Relaxed structures: Fm-3m Cu(111) on Fm-3m K2S(111)

13 cells of Cu(111) on 3 of K2S(111), with [3-41] along [1-21]; the film is strained by −0.9% and −0.9% in the plane and +0.5% along its normal. The learned potential PET-MAD placed the film on the substrate, for up to three pairs of terminations. DFT then relaxed up to 6 Å on each side of the interface, with the rest of the substrate held and the rest of the film rigid, and the same atoms of each slab alone.

The interface (Cu78K30S15), relaxed in r2SCAN+rVV10:
123
Lattice="0 9.0208 0 -7.8122 -4.5104 0 0 0 46.08" pbc="T T F"
K -5.205 -3.002 6.855
K -7.809 1.509 6.855
K -2.6 1.509 6.855
S -7.806 -1.498 7.906
S -2.598 -1.498 7.906
S -5.202 3.012 7.906
K -7.802 -4.501 8.987
K -5.197 0.009 8.987
K -2.593 4.52 8.987
K -2.608 -1.505 11.107
K -5.213 3.005 11.107
K -0.004 3.005 11.107
S -5.208 0 12.149
S 0 0 12.149
S -2.604 4.51 12.149
K -5.208 -3.007 13.212
K -2.604 1.503 13.212
K 0 6.014 13.212
K -5.208 0 15.338
K 0 0 15.338
K -2.604 4.51 15.338
S -5.208 -3.007 16.401
S -2.604 1.503 16.401
S 0 6.014 16.401
K -2.604 -1.503 17.465
K -5.208 3.007 17.465
K 0 3.007 17.465
K -5.208 -3.007 19.591
K -2.604 1.503 19.591
K 0 6.014 19.591
S -2.604 -1.503 20.654
S -5.208 3.007 20.654
S 0 3.007 20.654
K -5.207 -0.001 21.718
K -7.811 4.509 21.712
K -2.603 4.508 21.722
K -7.803 -1.511 23.886
K -5.2 2.997 23.891
K -2.596 7.506 23.891
S -5.201 -0.01 24.907
S -7.804 4.501 24.892
S -2.595 4.497 24.919
K -7.803 1.496 25.967
K -2.591 1.487 25.967
K -5.199 6.002 25.965
Cu -3.778 -0.655 28.948
Cu -5.582 1.081 28.935
Cu -2.578 4.205 28.893
Cu -6.786 -3.779 28.959
Cu -6.186 -1.347 28.958
Cu -1.375 0.038 28.957
Cu -3.181 1.776 29.026
Cu -0.775 2.47 28.972
Cu -7.383 2.818 28.99
Cu -4.981 3.509 28.96
Cu -0.172 4.892 29.009
Cu -4.377 5.94 29.021
Cu -1.979 6.633 28.963
Cu -5.779 -2.752 31.028
Cu -7.572 -1.022 31.03
Cu -5.171 -0.323 31.011
Cu -2.767 0.364 31.025
Cu -0.367 1.06 31.02
Cu -6.97 1.409 31.026
Cu -4.581 2.103 31.028
Cu -2.164 2.809 31.022
Cu -6.372 3.844 31.023
Cu -3.962 4.524 31.016
Cu -1.577 5.225 31.016
Cu -3.367 6.967 31.03
Cu -0.965 7.655 31.025
Cu -7.196 -2.423 33.086
Cu -4.792 -1.727 33.082
Cu -2.387 -1.034 33.087
Cu -6.593 0.007 33.084
Cu -4.19 0.7 33.083
Cu -1.787 1.397 33.08
Cu -5.995 2.437 33.085
Cu -3.59 3.128 33.084
Cu -1.185 3.824 33.083
Cu -7.796 4.17 33.085
Cu -5.39 4.864 33.081
Cu -2.99 5.559 33.083
Cu -0.585 6.25 33.08
Cu -6.828 -3.811 35.15
Cu -6.227 -1.382 35.15
Cu -3.823 -0.688 35.15
Cu -1.419 0.006 35.15
Cu -5.626 1.047 35.15
Cu -3.222 1.74 35.15
Cu -0.819 2.434 35.15
Cu -7.429 2.781 35.15
Cu -5.025 3.475 35.15
Cu -2.621 4.169 35.15
Cu -0.218 4.863 35.15
Cu -4.424 5.904 35.15
Cu -2.021 6.598 35.15
Cu -5.818 -2.769 37.193
Cu -7.621 -1.034 37.193
Cu -5.217 -0.34 37.193
Cu -2.813 0.354 37.193
Cu -0.409 1.048 37.193
Cu -7.02 1.395 37.193
Cu -4.616 2.089 37.193
Cu -2.212 2.783 37.193
Cu -6.419 3.823 37.193
Cu -4.015 4.517 37.193
Cu -1.611 5.211 37.193
Cu -3.414 6.946 37.193
Cu -1.01 7.64 37.193
Cu -7.221 -2.422 39.234
Cu -4.817 -1.728 39.234
Cu -2.413 -1.034 39.234
Cu -6.62 0.007 39.234
Cu -4.216 0.701 39.234
Cu -1.812 1.395 39.234
Cu -6.019 2.436 39.234
Cu -3.615 3.13 39.234
Cu -1.211 3.823 39.234
Cu -5.418 4.864 39.234
Cu -3.014 5.558 39.234
Cu -0.61 6.252 39.234
Cu -0.009 8.681 39.234

The strained slab of Fm-3m Cu(111) alone (Cu78), relaxed in r2SCAN+rVV10:
78
Lattice="0 9.0208 0 -7.8122 -4.5104 0 0 0 24" pbc="T T F"
Cu -6.772 -3.783 6.852
Cu -6.171 -1.354 6.852
Cu -3.768 -0.661 6.852
Cu -1.364 0.033 6.852
Cu -5.57 1.074 6.852
Cu -3.167 1.768 6.852
Cu -0.763 2.462 6.852
Cu -7.373 2.809 6.852
Cu -4.969 3.503 6.852
Cu -2.566 4.197 6.852
Cu -0.162 4.891 6.852
Cu -4.369 5.932 6.852
Cu -1.965 6.625 6.852
Cu -5.766 -2.749 8.901
Cu -7.569 -1.014 8.901
Cu -5.165 -0.32 8.901
Cu -2.761 0.374 8.901
Cu -0.357 1.068 8.901
Cu -6.968 1.415 8.901
Cu -4.564 2.109 8.901
Cu -2.16 2.802 8.901
Cu -6.367 3.843 8.901
Cu -3.963 4.537 8.901
Cu -1.559 5.231 8.901
Cu -3.362 6.966 8.901
Cu -0.958 7.66 8.901
Cu -7.175 -2.409 10.959
Cu -4.771 -1.716 10.959
Cu -2.368 -1.022 10.959
Cu -6.574 0.019 10.959
Cu -4.17 0.713 10.959
Cu -1.766 1.407 10.959
Cu -5.973 2.448 10.959
Cu -3.569 3.142 10.959
Cu -1.166 3.836 10.959
Cu -7.776 4.183 10.959
Cu -5.372 4.877 10.959
Cu -2.968 5.57 10.959
Cu -0.565 6.264 10.959
Cu -6.79 -3.795 13.021
Cu -6.189 -1.366 13.021
Cu -3.785 -0.672 13.021
Cu -1.382 0.021 13.021
Cu -5.588 1.062 13.021
Cu -3.184 1.756 13.021
Cu -0.781 2.45 13.021
Cu -7.391 2.797 13.021
Cu -4.987 3.491 13.021
Cu -2.583 4.185 13.021
Cu -0.18 4.879 13.021
Cu -4.386 5.92 13.021
Cu -1.983 6.614 13.021
Cu -5.78 -2.753 15.064
Cu -7.583 -1.018 15.064
Cu -5.179 -0.324 15.064
Cu -2.775 0.37 15.064
Cu -0.371 1.064 15.064
Cu -6.982 1.411 15.064
Cu -4.578 2.104 15.064
Cu -2.174 2.798 15.064
Cu -6.381 3.839 15.064
Cu -3.977 4.533 15.064
Cu -1.573 5.227 15.064
Cu -3.376 6.962 15.064
Cu -0.972 7.656 15.064
Cu -7.183 -2.406 17.105
Cu -4.779 -1.712 17.105
Cu -2.375 -1.018 17.105
Cu -6.582 0.023 17.105
Cu -4.178 0.717 17.105
Cu -1.774 1.411 17.105
Cu -5.981 2.452 17.105
Cu -3.577 3.145 17.105
Cu -1.173 3.839 17.105
Cu -7.784 4.186 17.105
Cu -5.38 4.88 17.105
Cu -2.976 5.574 17.105
Cu -0.572 6.268 17.105
